Relaxed surfaces of Li4Ta3NbO12 (R3)

Miller indices refer to the conventional cell with roughly a = 5.2 Å, c = 28.0 Å. A slab's termination, or an adsorbate's site, needn't be the most stable one. Unless it was free, the lattice is the bulk crystal's, which may come from another functional.

A (10-10) slab (28 Li, 7 Nb, 84 O and 21 Ta atoms), relaxed in r2SCAN+rVV10 with the first 60 atoms held:
140
Lattice="5.1157 0 0 0 27.5608 0 0 0 24.1098" pbc="T T F"
O 1.648 0.603 10.409
O 3.469 7.489 10.404
O 1.648 14.383 10.404
O 3.468 21.274 10.405
Ta 0 1.537 10.603
Li 0 4.516 10.603
Nb 0 8.418 10.603
Li 0 11.394 10.603
Ta 0 15.315 10.603
Li 0 18.328 10.603
O 1.902 18.977 10.65
Ta 0 22.206 10.603
Li 0 25.19 10.603
O 1.906 5.196 10.653
O 1.566 9.79 10.75
O 3.21 12.087 10.652
O 3.209 25.863 10.651
O 3.553 2.9 10.751
O 3.553 16.676 10.753
O 1.561 23.57 10.752
O 0.91 2.9 11.881
O 4.205 9.79 11.885
O 0.911 16.676 11.881
O 4.206 23.57 11.88
O 4.46 0.603 12.127
Ta 2.558 3.832 12.079
Li 2.558 6.816 12.079
O 0.651 7.489 12.128
Ta 2.558 10.723 12.079
Li 2.558 13.703 12.079
O 4.464 14.383 12.13
Nb 2.558 17.605 12.079
Li 2.558 20.58 12.079
O 0.652 21.274 12.129
Ta 2.558 24.502 12.079
Li 2.558 27.515 12.079
O 4.119 5.196 12.228
O 0.996 12.087 12.228
O 4.124 18.977 12.226
O 0.995 25.863 12.23
O 1.648 5.196 13.357
O 3.468 12.087 13.358
O 1.648 18.977 13.362
O 3.469 25.863 13.358
Li 0 2.207 13.556
O 3.21 2.9 13.606
Ta 0 6.128 13.556
Li 0 9.141 13.556
O 1.902 9.79 13.603
Ta 0 13.019 13.556
Li 0 16.003 13.556
O 3.209 16.676 13.605
Ta 0 19.91 13.556
Li 0 22.889 13.556
O 1.906 23.57 13.607
Nb 0 26.792 13.556
O 1.566 0.603 13.703
O 3.553 7.489 13.706
O 1.561 14.383 13.705
O 3.553 21.274 13.705
O 4.71 2.86 6.642
O 0.395 9.768 6.629
O 4.712 16.669 6.644
O 0.396 23.521 6.623
Li 5.102 1.068 7.32
Li 5.067 7.992 7.295
Li 0.033 14.862 7.339
Li 5.077 21.742 7.3
O 1.537 5.277 7.565
O 3.579 12.181 7.566
O 1.542 19.062 7.571
O 3.629 25.981 7.551
O 1.724 0.471 7.83
O 3.355 7.412 7.818
O 1.761 14.31 7.821
O 3.35 21.203 7.818
Ta 0.183 4.002 7.876
Ta 4.929 10.903 7.874
Nb 0.184 17.79 7.875
Ta 4.943 24.664 7.864
O 1.168 25.525 8.829
O 3.991 4.907 8.852
O 1.126 11.799 8.852
O 4.003 18.706 8.866
Ta 2.539 6.269 8.966
Ta 2.572 13.162 8.973
Ta 2.544 20.054 8.973
Nb 2.584 26.93 8.957
O 4.127 0.718 9.172
O 0.806 2.886 9.214
O 0.981 7.576 9.184
Li 2.572 8.998 9.224
O 4.313 9.779 9.206
O 4.133 14.468 9.184
Li 2.535 15.876 9.217
O 0.788 16.657 9.214
O 0.981 21.361 9.186
Li 2.573 22.771 9.207
O 4.319 23.56 9.215
Li 2.546 2.092 9.262
Li 2.491 4.287 14.807
Li 2.629 11.17 14.806
Li 2.505 18.08 14.802
Li 2.624 24.961 14.816
O 4.188 0.417 14.961
O 4.289 5.086 14.999
O 0.924 7.286 14.973
O 0.828 11.979 14.998
O 4.188 14.195 14.958
O 4.305 18.875 15.007
O 0.924 21.094 14.962
O 0.829 25.755 15.005
Ta 2.509 1.35 15.229
O 1.095 2.91 15.21
Nb 2.607 8.226 15.238
O 4.027 9.804 15.219
Ta 2.506 15.129 15.231
O 1.106 16.689 15.212
Ta 2.607 22.024 15.228
O 4.02 23.582 15.212
Ta 4.913 3.795 16.222
Ta 0.209 10.69 16.228
Nb 4.923 17.569 16.237
Ta 0.204 24.466 16.227
O 1.717 0.445 16.528
O 3.426 2.717 16.499
O 3.408 7.339 16.523
O 1.682 9.593 16.515
O 1.716 14.224 16.533
O 3.436 16.49 16.499
O 3.394 21.113 16.528
O 1.692 23.385 16.501
Li 0.033 6.655 16.849
Li 5.111 20.432 16.803
Li 5.113 13.545 16.865
Li 0.003 27.322 16.862
O 0.433 4.859 17.497
O 4.688 11.747 17.507
O 0.423 18.618 17.51
O 4.691 25.524 17.507

A (2 -1 -1 12) slab (24 Li, 6 Nb, 72 O and 18 Ta atoms), relaxed in r2SCAN+rVV10 with the first 40 atoms held:
120
Lattice="8.8606 0 0 2.9535 13.7506 0 0 0 24.2824" pbc="T T F"
Li 4.43 1.872 10.915
Li 2.954 5.281 10.948
O 7.334 6.229 10.868
Li 10.337 8.726 10.939
Li 8.861 12.167 10.936
O 4.382 13.101 10.87
O 4.628 6.421 11.04
O 10.536 13.294 11.044
O 10.189 6.485 11.097
O 7.234 13.357 11.1
Ta 5.907 4.833 11.446
Ta 4.43 8.27 11.447
Ta 2.954 11.707 11.448
Nb 7.384 1.389 11.453
O 1.671 3.532 11.533
O 7.237 3.471 11.478
O 4.281 10.343 11.475
O 7.583 10.408 11.533
O 4.383 3.722 11.703
O 10.287 10.6 11.706
Li 1.477 0.319 12.645
O 5.859 1.254 12.579
Li 8.861 3.776 12.624
O 2.904 8.132 12.577
Li 5.907 10.63 12.648
Li 7.384 7.184 12.657
O 9.059 8.324 12.749
O 3.152 1.447 12.753
O 8.711 1.509 12.809
O 5.758 8.388 12.806
Nb 2.954 3.293 13.162
O 2.807 5.375 13.187
O 6.101 5.435 13.242
Ta 1.477 6.736 13.155
Ta 8.861 10.173 13.156
O 8.712 12.246 13.184
O 3.153 12.311 13.242
Ta 7.384 13.61 13.157
O 8.814 5.625 13.412
O 5.857 12.503 13.415
O 10.584 12.187 6.971
O 7.107 1.172 7.282
O 4.635 2.915 7.286
Li 2.483 1.398 7.411
O 10.507 9.187 7.42
Li 8.654 0.028 7.494
O 4.09 6.24 7.501
Li 8.753 8.245 7.479
O 4.372 8.885 7.477
Li 9.856 4.785 7.597
O 1.503 2.929 7.73
Li 6.116 8.034 7.709
Li 7.358 11.705 7.705
O 7.404 9.607 7.756
O 7.378 13.649 7.963
Ta 5.546 1.366 8.084
O 1.436 6.613 8.13
O 7.612 6.777 8.128
Ta 2.962 7.879 8.077
O 4.615 13.592 8.12
Ta 4.4 4.561 8.239
Nb 10.4 10.956 8.201
Li 4.615 10.232 8.921
O 8.84 11.317 9.175
O 3.003 4.38 9.349
O 9.05 4.524 9.347
O 6.149 11.444 9.258
O 5.851 4.518 9.36
O 2.92 11.262 9.409
Li 7.514 3.429 9.46
Ta 1.424 2.904 9.597
Ta 8.718 6.458 9.575
Ta 7.372 9.781 9.626
Nb 5.701 13.296 9.571
O 2.921 1.621 9.71
O 8.817 8.503 9.831
O 6.02 1.706 9.86
O 3.082 8.366 9.865
O 8.738 1.881 9.997
O 5.802 8.771 9.992
Li 6.045 2.988 13.614
Li 4.505 6.277 13.591
Li 3.089 9.84 13.616
Li 10.417 13.157 13.598
O 1.522 3.179 14.376
O 7.414 10.054 14.363
O 7.642 3.404 14.516
O 4.684 10.287 14.51
O 4.359 3.357 14.628
O 10.244 10.242 14.614
Ta 8.936 1.977 14.94
Ta 5.979 8.85 14.927
O 1.318 0.431 14.996
O 7.232 7.306 15.017
O 4.616 0.342 15.086
O 7.373 0.661 15.067
Nb 7.554 5.351 15.109
O 1.658 7.224 15.091
O 4.415 7.532 15.062
Ta 4.588 12.223 15.084
O 3.05 11.836 16.217
Ta 6.012 0.43 16.257
O 6.021 4.953 16.258
O 8.841 5.306 16.319
Nb 3.057 7.306 16.254
O 5.87 12.205 16.327
Ta 10.415 10.592 16.447
Ta 4.526 3.707 16.452
O 9.162 2.261 16.708
O 6.186 9.141 16.698
Li 2.044 1.365 16.775
Li 7.924 8.276 16.788
Li 1.251 3.954 16.918
O 3.467 5.597 16.867
Li 7.114 10.855 16.91
O 9.377 12.476 16.886
O 5.606 2.144 17.035
O 2.635 9.037 17.02
O 2.975 3.021 17.14
O 8.859 9.909 17.125

A (2 -1 -1 12) slab (36 Li, 9 Nb, 108 O and 27 Ta atoms), relaxed in r2SCAN+rVV10 with the first 68 atoms held:
180
Lattice="8.8606 0 0 2.9535 13.7506 0 0 0 29.4091" pbc="T T F"
O 4.383 3.722 11.703
O 10.287 10.6 11.706
Li 1.477 0.319 12.645
O 5.859 1.254 12.579
Li 8.861 3.776 12.624
O 2.904 8.132 12.577
Li 5.907 10.63 12.648
Li 7.384 7.184 12.657
O 9.059 8.324 12.749
O 3.152 1.447 12.753
O 8.711 1.509 12.809
O 5.758 8.388 12.806
Nb 2.954 3.293 13.162
O 2.807 5.375 13.187
O 6.101 5.435 13.242
Ta 1.477 6.736 13.155
Ta 8.861 10.173 13.156
O 8.712 12.246 13.184
O 3.153 12.311 13.242
Ta 7.384 13.61 13.157
O 8.814 5.625 13.412
O 5.857 12.503 13.415
O 1.428 3.157 14.288
Li 4.43 5.679 14.333
O 7.334 10.036 14.286
Li 5.907 2.223 14.354
Li 2.954 9.087 14.366
Li 10.337 12.533 14.357
O 4.28 3.413 14.518
O 7.582 3.35 14.462
O 4.628 10.227 14.458
O 10.189 10.291 14.515
O 1.328 0.399 14.893
Ta 8.861 1.763 14.866
Nb 7.384 5.196 14.871
O 7.237 7.278 14.896
Ta 5.907 8.639 14.864
Ta 4.43 12.076 14.865
O 4.629 0.464 14.951
O 1.671 7.339 14.95
O 7.333 0.655 15.123
O 4.383 7.528 15.12
O 5.859 5.06 15.997
Li 8.861 7.582 16.042
O 2.904 11.939 15.995
Li 2.954 0.685 16.065
Li 1.477 4.126 16.062
Li 7.384 10.99 16.075
O 3.152 5.253 16.171
O 8.711 5.316 16.227
O 9.059 12.13 16.167
O 5.758 12.194 16.224
Ta 5.907 0.229 16.574
O 5.758 2.302 16.602
Ta 4.43 3.666 16.575
Nb 2.954 7.099 16.58
O 2.807 9.181 16.605
Ta 10.337 10.543 16.573
O 9.06 2.367 16.66
O 6.101 9.242 16.659
O 2.903 2.559 16.832
O 8.814 9.431 16.829
O 4.381 0.091 17.703
O 10.289 6.963 17.706
Li 7.384 2.589 17.774
Li 5.907 6.029 17.771
Li 4.43 9.485 17.751
Li 2.954 12.893 17.783
O 10.564 12.173 7.023
O 7.048 1.162 7.287
O 4.562 2.905 7.361
O 10.488 9.193 7.449
Li 8.605 0.045 7.537
Li 2.463 1.426 7.502
O 4.005 6.204 7.514
O 4.361 8.858 7.489
Li 8.731 8.255 7.552
Li 9.829 4.8 7.653
O 1.548 3 7.797
Li 6.113 8.068 7.79
O 7.402 9.639 7.819
Li 7.352 11.718 7.763
O 7.323 13.646 8.019
Ta 5.501 1.361 8.121
Ta 2.939 7.866 8.085
O 10.232 6.635 8.189
O 7.556 6.794 8.224
O 4.561 13.6 8.196
Ta 4.321 4.552 8.313
Nb 10.392 10.949 8.256
Li 4.656 10.245 8.855
O 8.833 11.337 9.222
O 6.141 11.466 9.327
O 5.836 4.548 9.354
O 9.02 4.54 9.412
O 2.977 11.246 9.406
Li 7.49 3.426 9.514
O 2.959 4.447 9.475
Ta 8.698 6.46 9.627
Nb 5.663 13.307 9.629
O 2.895 1.62 9.741
Ta 1.432 2.938 9.674
Ta 7.396 9.808 9.697
O 6.001 1.687 9.883
O 3.07 8.347 9.868
O 8.806 8.506 9.881
O 8.745 1.884 10.002
O 5.803 8.791 10
O 7.328 6.202 10.977
Li 8.708 12.208 10.983
O 4.356 13.086 10.971
O 10.483 13.258 11.041
Li 4.352 1.771 11.055
Li 2.829 5.328 11.137
O 4.585 6.393 11.078
Li 10.311 8.592 11.067
O 10.137 6.516 11.2
O 7.171 13.417 11.178
Nb 7.387 1.326 11.413
Ta 5.922 4.865 11.428
Ta 4.441 8.247 11.402
Ta 2.977 11.676 11.407
O 7.199 3.459 11.509
O 1.696 3.498 11.608
O 4.249 10.305 11.598
O 7.613 10.432 11.601
O 1.702 0.305 17.915
O 7.608 7.182 17.918
O 7.202 0.264 17.986
O 4.253 7.143 17.982
Ta 1.425 2.173 18.179
Ta 8.806 5.542 18.163
Nb 7.324 9.044 18.176
Ta 5.849 12.415 18.162
O 1.358 4.225 18.313
O 7.266 11.106 18.314
O 4.615 4.135 18.414
O 10.514 11.004 18.412
O 7.33 4.483 18.594
O 4.383 11.356 18.588
Li 3.07 5.142 18.732
Li 10.421 8.739 18.749
Li 8.974 12.01 18.733
Li 4.511 1.828 18.766
O 8.833 2.001 19.385
O 5.888 8.879 19.389
O 2.762 2.219 19.72
O 6.141 2.235 19.655
O 3.187 9.105 19.665
O 8.683 9.089 19.731
Ta 7.437 0.803 20.069
O 9.026 6.04 20.097
O 5.708 6.107 20.145
Ta 4.481 7.679 20.071
O 6.071 12.921 20.105
O 2.927 6.366 20.222
O 11.62 12.983 20.164
O 8.834 13.238 20.227
Ta 6.009 4.154 20.271
Nb 3.054 11.028 20.302
Ta 1.497 6.111 21.325
Nb 7.403 12.985 21.326
O 4.498 3.746 21.403
O 10.415 10.615 21.444
Ta 2.944 2.539 21.546
O 7.325 4.16 21.481
Ta 8.858 9.404 21.55
O 4.38 11.014 21.474
O 7.682 1.122 21.827
O 4.743 7.991 21.828
O 1.905 4.383 21.941
Li 6.433 7.045 21.931
O 7.808 11.251 21.926
Li 0.508 0.206 21.952
O 4.037 0.951 22.091
Li 8.586 2.826 22.089
O 9.953 7.812 22.105
Li 5.665 9.673 22.091
O 1.445 1.82 22.297
O 7.363 8.679 22.301

A (10-10) slab (44 Li, 11 Nb, 132 O and 33 Ta atoms), relaxed in r2SCAN+rVV10 with the first 92 atoms held:
220
Lattice="5.1157 0 0 0 27.5608 0 0 0 30.0169" pbc="T T F"
O 4.46 0.603 12.127
Ta 2.558 3.832 12.079
Li 2.558 6.816 12.079
O 0.651 7.489 12.128
Ta 2.558 10.723 12.079
Li 2.558 13.703 12.079
O 4.464 14.383 12.13
Nb 2.558 17.605 12.079
Li 2.558 20.58 12.079
O 0.652 21.274 12.129
Ta 2.558 24.502 12.079
Li 2.558 27.515 12.079
O 4.119 5.196 12.228
O 0.996 12.087 12.228
O 4.124 18.977 12.226
O 0.995 25.863 12.23
O 1.648 5.196 13.357
O 3.468 12.087 13.358
O 1.648 18.977 13.362
O 3.469 25.863 13.358
Li 0 2.207 13.556
O 3.21 2.9 13.606
Ta 0 6.128 13.556
Li 0 9.141 13.556
O 1.902 9.79 13.603
Ta 0 13.019 13.556
Li 0 16.003 13.556
O 3.209 16.676 13.605
Ta 0 19.91 13.556
Li 0 22.889 13.556
O 1.906 23.57 13.607
Nb 0 26.792 13.556
O 1.566 0.603 13.703
O 3.553 7.489 13.706
O 1.561 14.383 13.705
O 3.553 21.274 13.705
O 4.205 0.603 14.839
O 0.911 7.489 14.835
O 4.206 14.383 14.834
O 0.91 21.274 14.835
Ta 2.558 1.537 15.033
Li 2.558 4.516 15.033
Nb 2.558 8.418 15.033
Li 2.558 11.394 15.033
Ta 2.558 15.315 15.033
Li 2.558 18.328 15.033
Ta 2.558 22.206 15.033
Li 2.558 25.19 15.033
O 4.464 5.196 15.083
O 0.652 12.087 15.083
O 4.46 18.977 15.08
O 0.651 25.863 15.081
O 0.996 2.9 15.182
O 4.124 9.79 15.18
O 0.995 16.676 15.183
O 4.119 23.57 15.182
O 3.468 2.9 16.312
O 1.648 9.79 16.316
O 3.469 16.676 16.311
O 1.648 23.57 16.311
Ta 0 3.832 16.51
Li 0 6.816 16.51
Ta 0 10.723 16.51
Li 0 13.703 16.51
Nb 0 17.605 16.51
Li 0 20.58 16.51
Ta 0 24.502 16.51
Li 0 27.515 16.51
O 1.902 0.603 16.557
O 3.209 7.489 16.558
O 1.906 14.383 16.56
O 3.21 21.274 16.559
O 1.561 5.196 16.659
O 3.553 12.087 16.658
O 1.566 18.977 16.657
O 3.553 25.863 16.66
O 4.206 5.196 17.787
O 0.91 12.087 17.788
O 4.205 18.977 17.793
O 0.911 25.863 17.788
Li 2.558 2.207 17.987
O 0.652 2.9 18.036
Ta 2.558 6.128 17.987
Li 2.558 9.141 17.987
O 4.46 9.79 18.034
Ta 2.558 13.019 17.987
Li 2.558 16.003 17.987
O 0.651 16.676 18.035
Ta 2.558 19.91 17.987
Li 2.558 22.889 17.987
O 4.464 23.57 18.037
Nb 2.558 26.792 17.987
O 4.678 2.88 6.729
O 0.435 9.783 6.726
O 4.68 16.68 6.737
O 0.442 23.533 6.723
Li 5.109 1.093 7.379
Li 5.074 8.007 7.36
Li 0.035 14.875 7.397
Li 5.086 21.752 7.362
O 1.564 5.254 7.585
O 3.554 12.156 7.589
O 1.564 19.041 7.593
O 3.593 25.946 7.571
O 3.347 7.43 7.845
O 3.343 21.22 7.847
O 1.741 0.491 7.852
O 1.775 14.332 7.851
Ta 4.925 24.66 7.949
Ta 0.203 4 7.957
Ta 4.912 10.899 7.959
Nb 0.201 17.786 7.957
O 4.027 4.935 8.922
O 1.093 11.829 8.924
O 4.034 18.73 8.933
O 1.121 25.564 8.907
Ta 2.544 6.265 8.974
Ta 2.57 13.159 8.984
Ta 2.548 20.053 8.985
Nb 2.582 26.928 8.965
O 4.138 0.694 9.213
O 0.848 2.846 9.249
O 0.975 7.555 9.225
Li 2.522 8.987 9.218
O 4.272 9.741 9.248
O 4.143 14.45 9.225
Li 2.588 15.866 9.207
O 0.973 21.341 9.228
Li 2.521 22.762 9.205
Li 2.595 2.081 9.269
O 0.835 16.624 9.257
O 4.274 23.523 9.257
O 1.663 0.547 10.462
O 3.458 7.427 10.462
O 1.663 14.317 10.467
O 3.453 21.209 10.468
O 1.905 5.162 10.641
O 3.215 12.051 10.641
Ta 0.038 15.29 10.649
O 1.904 18.938 10.642
O 3.209 25.829 10.645
Ta 0.039 1.507 10.652
Nb 5.08 8.387 10.651
Ta 5.079 22.18 10.65
O 3.601 2.873 10.78
Li 0.036 4.518 10.777
O 1.523 9.757 10.777
Li 5.079 11.392 10.781
O 3.594 16.644 10.776
Li 0.037 18.314 10.772
O 1.519 23.535 10.781
Li 5.077 25.179 10.774
O 0.914 2.864 11.908
O 4.202 9.753 11.913
O 0.912 16.64 11.914
O 4.203 23.535 11.912
O 4.101 0.654 18.128
O 1.02 7.537 18.133
O 4.094 14.426 18.131
O 1.024 21.322 18.131
O 3.528 7.487 19.24
O 1.588 14.376 19.241
O 3.532 21.266 19.245
O 1.591 0.602 19.252
Ta 5.092 1.628 19.431
Li 5.069 4.552 19.428
Nb 0.025 8.517 19.427
Li 0.042 11.438 19.423
Ta 5.088 15.411 19.43
Li 5.065 18.364 19.424
Ta 0.027 22.302 19.433
Li 0.059 25.231 19.433
O 1.876 5.235 19.509
O 3.238 12.12 19.511
O 1.871 19.017 19.508
O 3.246 25.91 19.502
O 3.588 2.947 19.638
O 1.524 9.836 19.637
O 3.593 16.723 19.638
O 1.53 23.62 19.638
Li 2.637 6.665 20.699
Li 2.477 13.547 20.69
Li 2.643 20.429 20.69
Li 2.496 27.34 20.689
O 4.29 0.561 20.909
O 0.954 2.742 20.872
O 0.843 7.443 20.903
O 4.153 9.622 20.875
O 4.272 14.336 20.9
O 0.96 16.49 20.885
O 0.846 21.231 20.9
O 4.162 23.405 20.869
O 4.014 5.256 21.098
O 1.097 12.144 21.096
O 4.023 19.038 21.106
O 1.116 25.924 21.101
Ta 2.606 3.702 21.17
Ta 2.509 10.59 21.172
Nb 2.603 17.466 21.183
Ta 2.51 24.367 21.176
Ta 0.206 6.148 22.099
Ta 4.908 13.037 22.095
Ta 0.213 19.932 22.099
Nb 4.924 26.815 22.111
O 1.682 5.047 22.406
O 3.432 11.939 22.406
O 1.675 18.816 22.42
O 3.448 25.712 22.403
O 3.406 2.796 22.46
O 1.698 9.692 22.461
O 3.423 16.586 22.455
O 1.707 23.467 22.467
Li 0.01 2.098 22.693
Li 5.099 8.982 22.746
Li 0.045 15.872 22.74
Li 5.102 22.763 22.754
O 0.446 0.285 23.386
O 4.669 7.188 23.382
O 0.449 14.08 23.375
O 4.67 20.969 23.382
